Relaxed surfaces of BeCd3Se4 (I-42m)

Miller indices refer to the conventional cell with roughly a = 5.9 Å, c = 11.7 Å. A slab's termination, or an adsorbate's site, needn't be the most stable one. Unless it was free, the lattice is the bulk crystal's, which may come from another functional.

A (102) slab (5 Be, 15 Cd and 20 Se atoms), relaxed in r2SCAN+rVV10:
40
Lattice="5.8686 0 0 0 16.5081 0 0 0 23.0837" pbc="T T F"
Se 1.466 4.192 7.029
Se 1.546 8.597 7.258
Se 1.652 12.13 7.261
Se 1.142 16.475 7.461
Cd 2.621 6.341 7.84
Cd 2.625 2.042 7.876
Cd 2.625 14.423 7.894
Be 2.613 10.336 7.955
Cd 0.187 4.154 9.325
Se 4.305 10.347 9.309
Se 4.7 1.873 9.447
Cd 0.127 12.38 9.383
Be 0.09 16.5 9.406
Cd 0.119 8.281 9.455
Se 4.657 14.652 9.482
Se 4.388 6.177 9.72
Se 1.349 0.009 11.315
Cd 3.035 2.042 11.481
Se 1.731 4.337 11.498
Be 3.066 6.168 11.542
Cd 2.998 14.422 11.542
Se 1.731 7.998 11.586
Cd 3.035 10.293 11.603
Se 1.349 12.327 11.769
Se 4.388 6.159 13.363
Cd 0.119 4.055 13.629
Se 4.7 10.462 13.636
Se 4.657 14.191 13.602
Be 0.09 12.344 13.678
Cd 0.127 16.463 13.701
Se 4.305 1.989 13.775
Cd 0.187 8.181 13.759
Be 2.613 2 15.129
Cd 2.621 5.994 15.243
Cd 2.625 10.294 15.207
Cd 2.625 14.42 15.189
Se 1.142 12.369 15.623
Se 1.652 0.205 15.822
Se 1.546 3.739 15.825
Se 1.466 8.143 16.055

A (110) slab (3 Be, 9 Cd and 12 Se atoms), relaxed in r2SCAN+rVV10 with the first 8 atoms held:
24
Lattice="7.135 0 0 -2.308 6.7514 0 0 0 24.9974" pbc="T T F"
Se 3.475 2.617 11.34
Cd 3.568 0 11.583
Cd -1.154 3.376 11.583
Se -1.247 5.993 11.826
Be 0 0 13.658
Se 0.004 2.249 13.658
Cd 2.414 3.376 13.658
Se 2.7 6.02 13.658
Se -1.333 6.054 7.069
Se 3.326 2.723 7.526
Cd 3.226 0.189 7.898
Cd 5.692 3.638 7.898
Be 2.437 3.359 9.443
Cd -2.261 6.718 9.45
Se 0.294 2.619 9.513
Se 2.444 5.626 9.513
Se -1.193 5.954 15.422
Cd -1.082 3.353 15.836
Cd 1.304 6.69 15.836
Se 3.512 2.591 15.956
Be 2.129 3.579 17.306
Cd 6.821 0.225 17.36
Se 0.264 2.693 17.996
Se 2.364 5.631 17.996

A (103) slab (8 Be, 24 Cd and 32 Se atoms), relaxed in r2SCAN+rVV10 with the first 22 atoms held:
64
Lattice="10.9449 0 0 3.1468 11.3076 0 0 0 27.3018" pbc="T T F"
Se 4.77 0.017 11.66
Se 6.343 5.671 11.66
Be 7.729 3.941 12.036
Be 9.303 9.594 12.036
Se 9.81 4.706 12.412
Se 11.384 10.36 12.412
Cd 11.628 2.856 12.843
Cd 13.202 8.509 12.843
Se 3.012 3.909 13.464
Se 4.585 9.563 13.464
Cd 4.583 1.771 13.651
Cd 6.156 7.424 13.651
Se 7.032 2.79 13.838
Se 8.605 8.444 13.838
Cd 8.482 0.685 14.459
Cd 10.055 6.339 14.459
Se 10.994 1.331 14.89
Se 12.568 6.985 14.89
Be 3.009 5.254 15.266
Be 4.583 10.908 15.266
Se 3.517 0.366 15.642
Se 5.09 6.02 15.642
Se 7.326 6.007 7.055
Se 5.562 0.106 7.286
Cd 6.799 10.051 8.028
Cd 8.657 4.243 8.268
Se 11.238 4.488 8.302
Se 12.792 10.213 8.263
Cd 10.294 9.716 8.486
Se 3.596 3.476 8.997
Be 1.524 3.069 9.312
Be 2.895 8.7 9.297
Cd 6.915 6.777 9.388
Se 5.091 8.845 9.387
Cd 5.308 1.605 9.549
Se 7.702 2.631 10.172
Cd 10.802 6.1 10.327
Se 9.174 8.219 10.26
Cd 9.256 0.509 10.379
Se 0.801 1.463 10.601
Se 2.337 7.106 10.624
Cd 3.869 4.912 11.142
Cd 5.423 10.714 11.296
Cd 8.505 9.876 16.004
Cd 6.795 4.081 16.158
Se 9.224 5.182 16.663
Se 10.843 10.856 16.711
Cd 10.865 3.089 16.939
Cd 12.443 8.701 16.965
Se 3.984 9.66 17.04
Se 2.353 4.117 17.129
Cd 3.87 1.996 17.762
Cd 5.179 7.269 17.911
Se 7.794 8.101 17.896
Be 7.879 1.303 17.989
Be 9.592 6.824 18.003
Se 6.312 2.712 18.312
Cd 0.62 0.226 18.804
Se 9.679 1.917 19.003
Cd 2.398 5.973 19.031
Se 11.259 7.553 19.038
Cd 6.949 10.003 19.268
Se 2.863 0.845 20.011
Se 4.428 6.829 20.248
